Relaxed structures from a DFT study of Co at the Σ5 (001) twist grain boundary in fcc Rh

They can include metastable forms and reference structures, such as a clean host or a free molecule. Learned potentials proposed many of the starting structures, and made any amorphous part.

A periodic cell (CoRh149, net moment 3.9 μB), relaxed in r2SCAN with the first 20 atoms held:
150
Lattice="6.0093 6.0093 0 -6.0093 6.0093 0 -1.7949 2.9904 29.013" pbc="T T T"
Rh 1.199 3.612 0.053
Rh 1.199 9.621 0.053
Rh -1.803 6.61 1.849
Rh 4.206 6.611 1.849
Rh 0.623 1.818 2.097
Rh -0.586 4.186 2.097
Rh -4.228 5.393 2.096
Rh 1.781 5.392 2.096
Rh 0.623 7.827 2.097
Rh -3.02 9.035 2.098
Rh 2.989 9.035 2.098
Rh -0.586 10.195 2.097
Rh -1.814 4.178 28.816
Rh -4.18 5.386 28.814
Rh -3.021 7.82 28.818
Rh 2.988 7.82 28.818
Rh -5.389 9.029 28.817
Rh 0.62 9.029 28.817
Rh -1.814 10.187 28.816
Rh -4.18 11.394 28.814
Rh -1.207 2.387 3.916
Rh -2.402 4.818 3.915
Rh 3.608 4.819 3.916
Rh -0.014 6.01 3.917
Rh -3.596 7.205 3.919
Rh 2.412 7.203 3.917
Rh -1.207 8.398 3.914
Rh -0.012 12.018 3.919
Rh 1.201 3.604 3.956
Rh 1.203 9.613 3.955
Rh 0.597 1.789 5.831
Rh -0.613 4.203 5.831
Rh -4.204 5.41 5.837
Rh 1.8 5.409 5.835
Rh -1.805 6.606 5.832
Rh 4.204 6.603 5.831
Rh 0.598 7.799 5.83
Rh -3 9.006 5.83
Rh 3.01 9.004 5.831
Rh -0.609 10.213 5.83
Rh -1.2 2.394 7.732
Rh 1.192 3.599 7.737
Rh -2.413 4.794 7.732
Rh -0.008 6.003 7.734
Rh -3.603 7.209 7.735
Rh 2.405 7.205 7.736
Rh -1.198 8.408 7.732
Rh 1.198 9.605 7.737
Rh -2.414 10.803 7.728
Rh -0.003 12.008 7.734
Rh -0.601 4.202 9.638
Rh -4.214 5.399 9.636
Rh 1.805 5.407 9.629
Rh -1.808 6.589 9.631
Rh 4.204 6.591 9.634
Rh -5.405 7.798 9.633
Rh 0.605 7.8 9.635
Rh -3.023 9.004 9.637
Rh 2.99 9.01 9.636
Rh -0.613 10.2 9.624
Rh -1.188 2.385 11.511
Rh -2.419 4.799 11.547
Rh 0.009 5.991 11.544
Rh 2.403 7.183 11.547
Rh -1.219 8.402 11.508
Rh 1.2 9.621 11.547
Rh 1.195 3.596 11.555
Rh -3.641 7.189 11.558
Rh -2.424 10.804 11.554
Rh 0.011 12.01 11.555
Co -5.454 7.828 13.348
Rh -0.616 4.17 13.366
Rh -1.79 6.609 13.355
Rh 4.247 6.626 13.367
Rh 0.578 7.823 13.354
Rh -3.019 8.952 13.381
Rh 3.02 8.978 13.363
Rh -0.635 10.184 13.362
Rh -4.238 5.419 13.586
Rh 1.804 5.395 13.597
Rh -1.174 2.403 15.385
Rh -1.193 8.416 15.413
Rh -4.764 7.219 15.582
Rh 1.238 7.202 15.644
Rh 2.39 9.643 15.646
Rh 0.022 10.853 15.645
Rh 0.029 4.834 15.65
Rh -2.405 5.992 15.651
Rh -3.615 9.65 15.658
Rh -2.409 12.01 15.66
Rh -1.79 4.199 17.463
Rh -4.196 5.423 17.494
Rh 1.814 5.417 17.509
Rh -0.593 6.629 17.465
Rh -2.981 7.823 17.464
Rh 3.028 7.827 17.467
Rh -5.408 9.013 17.46
Rh 0.598 9.021 17.463
Rh -1.787 10.212 17.47
Rh -0.584 12.649 17.452
Rh -1.189 2.41 19.379
Rh 0.001 4.812 19.38
Rh -2.387 6.018 19.377
Rh -4.8 7.224 19.379
Rh 1.209 7.227 19.38
Rh -1.191 8.419 19.38
Rh -3.593 9.611 19.38
Rh 2.415 9.616 19.376
Rh 0.003 10.823 19.378
Rh -2.384 12.029 19.378
Rh -1.799 4.211 21.278
Rh -4.197 5.413 21.282
Rh 1.814 5.413 21.28
Rh -0.585 6.613 21.282
Rh -2.995 7.809 21.278
Rh 3.014 7.812 21.276
Rh -5.4 9.023 21.278
Rh 0.608 9.024 21.277
Rh -1.799 10.22 21.278
Rh -0.586 12.624 21.282
Rh 0.014 4.808 23.182
Rh -2.395 6.004 23.183
Rh -4.8 7.219 23.183
Rh 1.209 7.219 23.182
Rh -7.209 8.414 23.178
Rh -1.2 8.413 23.178
Rh -3.597 9.616 23.179
Rh 2.411 9.616 23.18
Rh 0.013 10.818 23.182
Rh -2.395 12.015 23.182
Rh -1.787 4.206 25.082
Rh -4.202 5.415 25.082
Rh -0.595 6.609 25.079
Rh -2.996 7.804 25.08
Rh 3.013 7.804 25.08
Rh -5.409 9.01 25.082
Rh 0.599 9.01 25.082
Rh -1.787 10.216 25.082
Rh -4.202 11.424 25.082
Rh -0.595 12.619 25.079
Rh 0.002 4.817 26.997
Rh -2.386 6.009 26.996
Rh -4.815 7.203 26.996
Rh 1.195 7.203 26.996
Rh -7.202 8.396 26.997
Rh -1.193 8.396 26.997
Rh -3.6 9.61 26.959
Rh 2.409 9.61 26.959
Rh 0.002 10.826 26.997
Rh -2.386 12.019 26.996

A periodic cell (CoRh149, net moment 3.7 μB), relaxed in r2SCAN with the first 20 atoms held:
150
Lattice="6.0093 6.0093 0 -6.0093 6.0093 0 -1.7949 2.9904 29.013" pbc="T T T"
Rh 1.199 3.612 0.053
Rh 1.199 9.621 0.053
Rh -1.803 6.61 1.849
Rh 4.206 6.611 1.849
Rh 0.623 1.818 2.097
Rh -0.586 4.186 2.097
Rh -4.228 5.393 2.096
Rh 1.781 5.392 2.096
Rh 0.623 7.827 2.097
Rh -3.02 9.035 2.098
Rh 2.989 9.035 2.098
Rh -0.586 10.195 2.097
Rh -1.814 4.178 28.816
Rh -4.18 5.386 28.814
Rh -3.021 7.82 28.818
Rh 2.988 7.82 28.818
Rh -5.389 9.029 28.817
Rh 0.62 9.029 28.817
Rh -1.814 10.187 28.816
Rh -4.18 11.394 28.814
Rh -1.206 2.391 3.914
Rh -2.401 4.822 3.917
Rh 3.609 4.822 3.916
Rh -0.013 6.012 3.916
Rh -3.595 7.207 3.916
Rh 2.414 7.206 3.917
Rh -1.206 8.401 3.915
Rh -0.012 12.021 3.917
Rh 1.203 3.607 3.955
Rh 1.203 9.615 3.954
Rh 0.599 1.795 5.829
Rh -0.608 4.209 5.828
Rh -4.204 5.416 5.832
Rh 1.805 5.416 5.833
Rh -1.802 6.61 5.829
Rh 4.207 6.61 5.829
Rh 0.6 7.806 5.829
Rh -2.997 9.011 5.829
Rh 3.013 9.013 5.828
Rh -0.609 10.219 5.829
Rh -1.196 2.404 7.727
Rh 1.196 3.605 7.733
Rh -2.409 4.803 7.729
Rh 0 6.009 7.73
Rh -3.6 7.217 7.731
Rh 2.409 7.219 7.73
Rh -1.196 8.414 7.726
Rh 1.197 9.617 7.734
Rh -2.411 10.813 7.729
Rh -0.001 12.019 7.73
Rh -0.597 4.214 9.634
Rh -4.207 5.411 9.632
Rh 1.802 5.41 9.629
Rh -1.805 6.602 9.625
Rh 4.201 6.606 9.629
Rh -5.402 7.808 9.634
Rh 0.609 7.812 9.63
Rh -3.013 9.017 9.63
Rh 2.998 9.021 9.635
Rh -0.6 10.227 9.63
Rh -1.203 2.405 11.509
Rh 1.203 3.618 11.542
Rh -2.413 4.815 11.546
Rh 0.012 6.011 11.546
Rh -3.606 7.198 11.546
Rh 2.402 7.2 11.539
Rh -1.203 8.414 11.502
Rh 1.203 9.63 11.549
Rh -2.414 10.821 11.545
Rh 0.011 12.017 11.546
Rh -0.617 4.193 13.363
Rh -1.777 6.641 13.373
Rh 4.22 6.628 13.363
Rh -5.424 7.832 13.364
Rh 0.58 7.835 13.362
Rh -2.983 8.996 13.36
Rh 3.021 8.998 13.361
Rh -0.628 10.188 13.372
Rh -4.207 5.408 13.601
Rh 1.803 5.409 13.601
Rh -1.199 2.396 15.415
Co -1.202 8.405 15.429
Rh -2.41 5.986 15.648
Rh 1.221 7.205 15.643
Rh -3.619 9.604 15.645
Rh 0.014 10.822 15.65
Rh 0.019 4.828 15.656
Rh -4.78 7.185 15.655
Rh 2.383 9.623 15.657
Rh -2.413 11.98 15.653
Rh -1.797 4.188 17.471
Rh -4.203 5.4 17.511
Rh 1.807 5.399 17.502
Rh -0.6 6.632 17.459
Rh -2.985 7.804 17.467
Rh 3.02 7.805 17.47
Rh -5.415 9.004 17.471
Rh 0.589 9.004 17.468
Rh -1.796 10.175 17.459
Rh -0.599 12.62 17.471
Rh -1.197 2.395 19.387
Rh -0.001 4.798 19.381
Rh -2.39 6.005 19.383
Rh -4.813 7.205 19.391
Rh 1.204 7.211 19.382
Rh -1.197 8.404 19.385
Rh -3.599 9.597 19.381
Rh 2.417 9.603 19.389
Rh -0.007 10.805 19.383
Rh -2.395 12.013 19.381
Rh -1.805 4.198 21.281
Rh -4.203 5.401 21.286
Rh 1.807 5.401 21.284
Rh -0.591 6.601 21.284
Rh -3.002 7.799 21.28
Rh 3.011 7.795 21.281
Rh -5.407 9.013 21.28
Rh 0.605 9.01 21.28
Rh -1.804 10.209 21.279
Rh -0.59 12.613 21.286
Rh 0.008 4.8 23.185
Rh -2.4 5.996 23.185
Rh -4.804 7.211 23.185
Rh 1.206 7.208 23.184
Rh -7.213 8.405 23.181
Rh -1.204 8.405 23.179
Rh -3.602 9.608 23.181
Rh 2.407 9.605 23.183
Rh 0.01 10.809 23.185
Rh -2.397 12.005 23.185
Rh -1.79 4.2 25.084
Rh -4.205 5.409 25.084
Rh -0.599 6.603 25.081
Rh -2.999 7.798 25.081
Rh 3.011 7.797 25.082
Rh -5.413 9.004 25.084
Rh 0.597 9.003 25.083
Rh -1.789 10.21 25.083
Rh -4.205 11.418 25.085
Rh -0.598 12.612 25.082
Rh 0.001 4.814 26.998
Rh -2.387 6.006 26.997
Rh -4.816 7.2 26.997
Rh 1.192 7.2 26.998
Rh -7.204 8.392 26.999
Rh -1.194 8.393 26.998
Rh -3.601 9.607 26.96
Rh 2.408 9.607 26.959
Rh 0.001 10.822 26.998
Rh -2.387 12.015 26.997

A periodic cell (CoRh149, net moment 4.3 μB), relaxed in r2SCAN with the first 20 atoms held:
150
Lattice="6.0093 6.0093 0 -6.0093 6.0093 0 -1.7949 2.9904 29.013" pbc="T T T"
Rh 1.199 3.612 0.053
Rh 1.199 9.621 0.053
Rh -1.803 6.61 1.849
Rh 4.206 6.611 1.849
Rh 0.623 1.818 2.097
Rh -0.586 4.186 2.097
Rh -4.228 5.393 2.096
Rh 1.781 5.392 2.096
Rh 0.623 7.827 2.097
Rh -3.02 9.035 2.098
Rh 2.989 9.035 2.098
Rh -0.586 10.195 2.097
Rh -1.814 4.178 28.816
Rh -4.18 5.386 28.814
Rh -3.021 7.82 28.818
Rh 2.988 7.82 28.818
Rh -5.389 9.029 28.817
Rh 0.62 9.029 28.817
Rh -1.814 10.187 28.816
Rh -4.18 11.394 28.814
Rh -1.206 2.39 3.916
Rh -2.4 4.82 3.918
Rh 3.609 4.822 3.917
Rh -0.012 6.012 3.918
Rh -3.594 7.206 3.917
Rh 2.413 7.206 3.917
Rh -1.205 8.402 3.915
Rh -0.01 12.021 3.918
Rh 1.203 3.606 3.955
Rh 1.204 9.615 3.955
Rh 0.602 1.793 5.832
Rh -0.608 4.207 5.831
Rh -4.198 5.413 5.837
Rh 1.805 5.416 5.837
Rh -1.801 6.609 5.829
Rh 4.208 6.609 5.829
Rh 0.596 7.806 5.833
Rh -2.996 9.012 5.831
Rh 3.011 9.008 5.832
Rh -0.605 10.221 5.832
Rh -1.191 2.403 7.731
Rh 1.198 3.606 7.738
Rh -2.409 4.804 7.731
Rh 0.002 6.007 7.733
Rh -3.599 7.217 7.734
Rh 2.414 7.218 7.731
Rh -1.192 8.409 7.727
Rh 1.198 9.614 7.736
Rh -2.411 10.81 7.732
Rh -0.002 12.013 7.729
Rh -0.583 4.207 9.641
Rh -4.202 5.412 9.63
Rh 1.799 5.396 9.641
Rh -1.8 6.601 9.628
Rh 4.205 6.602 9.627
Rh -5.394 7.822 9.641
Rh 0.607 7.807 9.634
Rh -3.022 9.017 9.636
Rh 3 9.012 9.632
Rh -0.603 10.228 9.631
Rh -1.182 2.412 11.499
Rh -2.403 4.809 11.54
Rh 0.03 5.986 11.547
Rh -3.616 7.216 11.538
Rh 2.399 7.189 11.541
Rh -1.212 8.419 11.503
Rh 1.208 9.63 11.544
Rh -2.438 10.81 11.542
Rh 0.019 12.025 11.541
Co 1.201 3.628 11.557
Rh -0.601 4.183 13.339
Rh -5.41 7.853 13.339
Rh -3.003 9.001 13.338
Rh -1.779 6.626 13.359
Rh 4.231 6.629 13.357
Rh 0.582 7.836 13.358
Rh 3.028 8.99 13.354
Rh -0.625 10.205 13.354
Rh -4.201 5.411 13.6
Rh 1.8 5.396 13.583
Rh -1.197 2.399 15.399
Rh -1.199 8.409 15.402
Rh 0.014 4.828 15.643
Rh -2.418 5.983 15.649
Rh -4.782 7.194 15.64
Rh 1.229 7.19 15.645
Rh -3.628 9.626 15.641
Rh 2.382 9.625 15.644
Rh 0.017 10.836 15.648
Rh -2.415 11.993 15.648
Rh -1.798 4.188 17.463
Rh -4.205 5.402 17.502
Rh 1.804 5.402 17.5
Rh -0.603 6.619 17.464
Rh -2.993 7.812 17.464
Rh 3.02 7.811 17.466
Rh -5.421 9.006 17.464
Rh 0.59 9.004 17.463
Rh -1.799 10.196 17.462
Rh -0.601 12.628 17.463
Rh -1.199 2.398 19.382
Rh -0.007 4.801 19.378
Rh -2.394 6.006 19.379
Rh -4.808 7.212 19.38
Rh 1.202 7.213 19.38
Rh -1.2 8.407 19.38
Rh -3.602 9.602 19.378
Rh 2.407 9.602 19.379
Rh -0.007 10.808 19.378
Rh -2.394 12.015 19.378
Rh -1.806 4.201 21.279
Rh -4.205 5.403 21.281
Rh 1.806 5.403 21.281
Rh -0.593 6.605 21.283
Rh -3.002 7.8 21.278
Rh 3.007 7.8 21.278
Rh -5.407 9.014 21.278
Rh 0.602 9.013 21.278
Rh -1.806 10.21 21.278
Rh -0.593 12.614 21.283
Rh 0.008 4.801 23.182
Rh -2.4 5.998 23.183
Rh -4.805 7.211 23.183
Rh 1.204 7.211 23.183
Rh -7.215 8.407 23.178
Rh -1.205 8.406 23.178
Rh -3.603 9.608 23.18
Rh 2.406 9.608 23.18
Rh 0.008 10.81 23.182
Rh -2.4 12.007 23.183
Rh -1.791 4.201 25.082
Rh -4.206 5.41 25.082
Rh -0.599 6.604 25.08
Rh -3 7.799 25.08
Rh 3.01 7.799 25.081
Rh -5.413 9.005 25.082
Rh 0.596 9.005 25.082
Rh -1.791 10.211 25.082
Rh -4.205 11.419 25.082
Rh -0.599 12.613 25.079
Rh 0 4.814 26.997
Rh -2.388 6.007 26.996
Rh -4.817 7.2 26.997
Rh 1.193 7.2 26.997
Rh -7.204 8.393 26.998
Rh -1.195 8.393 26.998
Rh -3.602 9.608 26.958
Rh 2.408 9.608 26.959
Rh 0 10.823 26.997
Rh -2.388 12.016 26.996

A periodic cell (CoRh149, net moment 4.2 μB), relaxed in r2SCAN with the first 20 atoms held:
150
Lattice="6.0093 6.0093 0 -6.0093 6.0093 0 -1.7949 2.9904 29.013" pbc="T T T"
Rh 1.199 3.612 0.053
Rh 1.199 9.621 0.053
Rh -1.803 6.61 1.849
Rh 4.206 6.611 1.849
Rh 0.623 1.818 2.097
Rh -0.586 4.186 2.097
Rh -4.228 5.393 2.096
Rh 1.781 5.392 2.096
Rh 0.623 7.827 2.097
Rh -3.02 9.035 2.098
Rh 2.989 9.035 2.098
Rh -0.586 10.195 2.097
Rh -1.814 4.178 28.816
Rh -4.18 5.386 28.814
Rh -3.021 7.82 28.818
Rh 2.988 7.82 28.818
Rh -5.389 9.029 28.817
Rh 0.62 9.029 28.817
Rh -1.814 10.187 28.816
Rh -4.18 11.394 28.814
Rh -1.204 2.391 3.915
Rh -2.401 4.82 3.918
Rh 3.608 4.823 3.917
Rh -0.013 6.012 3.917
Rh -3.595 7.204 3.917
Rh 2.414 7.206 3.918
Rh -1.206 8.4 3.915
Rh -0.013 12.02 3.917
Rh 1.203 3.606 3.955
Rh 1.201 9.615 3.956
Rh 0.603 1.793 5.832
Rh -0.609 4.207 5.831
Rh -4.207 5.411 5.837
Rh 1.806 5.416 5.837
Rh -1.805 6.608 5.832
Rh 4.208 6.613 5.834
Rh 0.598 7.804 5.832
Rh -2.998 9.011 5.828
Rh 3.011 9.011 5.828
Rh -0.613 10.219 5.833
Rh -1.2 2.4 7.727
Rh 1.194 3.606 7.736
Rh -2.411 4.803 7.733
Rh -0.001 6.008 7.734
Rh -3.605 7.22 7.729
Rh 2.407 7.215 7.734
Rh -1.196 8.41 7.73
Rh 1.197 9.615 7.735
Rh -2.409 10.808 7.73
Rh -0.001 12.017 7.732
Rh -0.599 4.224 9.635
Rh -4.205 5.406 9.63
Rh 1.788 5.413 9.64
Rh -1.793 6.598 9.635
Rh 4.2 6.605 9.629
Rh -5.398 7.814 9.632
Rh 0.601 7.795 9.641
Rh -3.014 9.017 9.633
Rh 2.994 9.012 9.634
Rh -0.605 10.222 9.632
Rh -1.198 2.413 11.503
Rh 1.193 3.644 11.546
Rh -2.395 4.821 11.537
Rh -3.602 7.191 11.54
Rh 2.377 7.181 11.546
Rh -1.196 8.392 11.5
Rh 1.201 9.618 11.543
Rh -2.424 10.824 11.541
Rh 0.013 12.016 11.541
Co 0.021 6.013 11.557
Rh -0.615 4.208 13.341
Rh -1.767 6.613 13.339
Rh 0.576 7.816 13.34
Rh 4.226 6.631 13.358
Rh -5.421 7.839 13.354
Rh -2.986 8.989 13.355
Rh 3.021 8.99 13.356
Rh -0.626 10.195 13.356
Rh -4.203 5.403 13.6
Rh 1.791 5.413 13.582
Rh -1.194 2.398 15.401
Rh -1.194 8.404 15.398
Rh 0.024 4.824 15.644
Rh -2.405 5.98 15.645
Rh -4.774 7.189 15.642
Rh 1.236 7.192 15.638
Rh -3.619 9.624 15.647
Rh 2.389 9.626 15.648
Rh 0.023 10.833 15.647
Rh -2.41 11.988 15.649
Rh -1.792 4.189 17.463
Rh -4.199 5.404 17.502
Rh 1.81 5.403 17.5
Rh -0.595 6.62 17.462
Rh -2.984 7.809 17.465
Rh 3.025 7.812 17.465
Rh -5.413 9.005 17.463
Rh 0.597 9.004 17.465
Rh -1.793 10.195 17.465
Rh -0.597 12.628 17.462
Rh -1.194 2.399 19.38
Rh -0.001 4.801 19.378
Rh -2.389 6.007 19.378
Rh -4.804 7.213 19.38
Rh 1.208 7.212 19.38
Rh -1.193 8.407 19.382
Rh -3.596 9.602 19.379
Rh 2.413 9.602 19.379
Rh -0.001 10.81 19.378
Rh -2.388 12.016 19.378
Rh -1.802 4.201 21.278
Rh -4.2 5.404 21.28
Rh 1.81 5.403 21.281
Rh -0.588 6.605 21.283
Rh -2.998 7.8 21.279
Rh 3.012 7.8 21.278
Rh -5.403 9.014 21.278
Rh 0.607 9.013 21.279
Rh -1.801 10.21 21.278
Rh -0.588 12.614 21.283
Rh 0.012 4.801 23.182
Rh -2.397 5.998 23.183
Rh -4.802 7.211 23.183
Rh 1.208 7.211 23.183
Rh -7.211 8.406 23.178
Rh -1.202 8.406 23.178
Rh -3.6 9.608 23.18
Rh 2.41 9.608 23.18
Rh 0.012 10.81 23.183
Rh -2.397 12.007 23.183
Rh -1.788 4.201 25.082
Rh -4.203 5.41 25.082
Rh -0.597 6.604 25.08
Rh -2.997 7.799 25.08
Rh 3.012 7.799 25.08
Rh -5.411 9.005 25.082
Rh 0.598 9.005 25.082
Rh -1.789 10.211 25.082
Rh -4.203 11.419 25.082
Rh -0.597 12.613 25.08
Rh 0.002 4.814 26.997
Rh -2.387 6.007 26.996
Rh -4.816 7.2 26.996
Rh 1.194 7.201 26.997
Rh -7.203 8.393 26.998
Rh -1.194 8.393 26.998
Rh -3.601 9.608 26.959
Rh 2.409 9.608 26.959
Rh 0.002 10.824 26.997
Rh -2.387 12.016 26.996

A periodic cell (CoRh149, net moment 4.2 μB), relaxed in r2SCAN with the first 20 atoms held:
150
Lattice="6.0093 6.0093 0 -6.0093 6.0093 0 -1.7949 2.9904 29.013" pbc="T T T"
Rh 1.199 3.612 0.053
Rh 1.199 9.621 0.053
Rh -1.803 6.61 1.849
Rh 4.206 6.611 1.849
Rh 0.623 1.818 2.097
Rh -0.586 4.186 2.097
Rh -4.228 5.393 2.096
Rh 1.781 5.392 2.096
Rh 0.623 7.827 2.097
Rh -3.02 9.035 2.098
Rh 2.989 9.035 2.098
Rh -0.586 10.195 2.097
Rh -1.814 4.178 28.816
Rh -4.18 5.386 28.814
Rh -3.021 7.82 28.818
Rh 2.988 7.82 28.818
Rh -5.389 9.029 28.817
Rh 0.62 9.029 28.817
Rh -1.814 10.187 28.816
Rh -4.18 11.394 28.814
Rh -1.207 2.392 3.916
Rh -2.403 4.822 3.917
Rh 3.608 4.822 3.918
Rh -0.013 6.012 3.918
Rh -3.596 7.208 3.917
Rh 2.413 7.207 3.917
Rh -1.207 8.399 3.915
Rh -0.014 12.024 3.917
Rh 1.204 3.607 3.956
Rh 1.202 9.616 3.956
Rh 0.599 1.8 5.833
Rh -0.61 4.209 5.828
Rh -4.211 5.419 5.837
Rh 1.805 5.416 5.837
Rh -1.806 6.607 5.833
Rh 4.206 6.612 5.832
Rh 0.597 7.805 5.831
Rh -2.994 9.011 5.833
Rh 3.009 9.014 5.831
Rh -0.611 10.22 5.828
Rh -1.2 2.405 7.731
Rh 1.191 3.605 7.734
Rh -2.409 4.808 7.728
Rh 0 6.012 7.733
Rh -3.603 7.219 7.733
Rh 2.406 7.219 7.735
Rh -1.2 8.418 7.728
Rh 1.195 9.617 7.737
Rh -2.413 10.816 7.732
Rh -0.002 12.018 7.732
Rh -0.601 4.217 9.632
Rh -4.213 5.409 9.63
Rh 1.804 5.423 9.64
Rh -1.804 6.601 9.626
Rh 4.187 6.612 9.636
Rh -5.405 7.817 9.632
Rh 0.618 7.811 9.636
Rh -3.012 9.021 9.634
Rh 2.989 9.006 9.641
Rh -0.607 10.228 9.633
Rh -1.226 2.397 11.499
Rh 1.206 3.629 11.544
Rh -2.422 4.806 11.54
Rh 0.035 6.021 11.543
Rh -3.612 7.197 11.541
Rh -1.196 8.408 11.503
Rh 1.212 9.611 11.54
Rh -2.433 10.845 11.546
Rh 0 12.021 11.541
Co 2.404 7.189 11.556
Rh 4.203 6.637 13.338
Rh 0.598 7.828 13.34
Rh 3.005 8.977 13.337
Rh -0.629 4.192 13.357
Rh -1.781 6.625 13.354
Rh -5.432 7.84 13.357
Rh -2.986 8.994 13.356
Rh -0.627 10.203 13.359
Rh -4.212 5.406 13.599
Rh 1.806 5.422 13.582
Rh -1.198 2.393 15.399
Rh -1.195 8.402 15.402
Rh 0.023 4.816 15.65
Rh -2.41 5.972 15.646
Rh -4.777 7.184 15.641
Rh 1.234 7.183 15.637
Rh -3.623 9.619 15.648
Rh 2.388 9.615 15.644
Rh -2.407 11.981 15.641
Rh 0.025 10.826 15.65
Rh -1.793 4.181 17.464
Rh -4.198 5.398 17.502
Rh 1.812 5.398 17.5
Rh -0.595 6.612 17.461
Rh -2.983 7.805 17.463
Rh 3.028 7.804 17.463
Rh -5.413 8.998 17.466
Rh 0.6 8.997 17.464
Rh -1.791 10.191 17.465
Rh -0.596 12.621 17.463
Rh -1.193 2.392 19.381
Rh -0.001 4.796 19.378
Rh -2.387 6.002 19.378
Rh -4.801 7.207 19.38
Rh 1.208 7.207 19.38
Rh -1.191 8.402 19.38
Rh -3.595 9.596 19.378
Rh 2.415 9.596 19.378
Rh -0.001 10.805 19.379
Rh -2.388 12.01 19.378
Rh -1.8 4.197 21.278
Rh -4.199 5.399 21.28
Rh 1.81 5.399 21.281
Rh -0.587 6.601 21.282
Rh -2.997 7.796 21.278
Rh 3.013 7.796 21.278
Rh -5.402 9.009 21.278
Rh 0.608 9.01 21.278
Rh -1.801 10.206 21.278
Rh -0.588 12.609 21.283
Rh 0.012 4.798 23.183
Rh -2.396 5.994 23.183
Rh -4.801 7.208 23.182
Rh 1.208 7.208 23.183
Rh -7.211 8.403 23.178
Rh -1.202 8.403 23.178
Rh -3.599 9.605 23.18
Rh 2.41 9.605 23.18
Rh 0.012 10.807 23.183
Rh -2.396 12.004 23.183
Rh -1.788 4.199 25.082
Rh -4.203 5.407 25.082
Rh -0.596 6.602 25.08
Rh -2.997 7.796 25.08
Rh 3.013 7.797 25.08
Rh -5.41 9.003 25.082
Rh 0.599 9.003 25.082
Rh -1.788 10.209 25.082
Rh -4.203 11.417 25.082
Rh -0.596 12.611 25.079
Rh 0.002 4.813 26.997
Rh -2.386 6.005 26.996
Rh -4.815 7.199 26.996
Rh 1.194 7.199 26.997
Rh -7.203 8.392 26.998
Rh -1.194 8.392 26.998
Rh -3.6 9.607 26.959
Rh 2.409 9.607 26.959
Rh 0.002 10.822 26.997
Rh -2.386 12.015 26.996
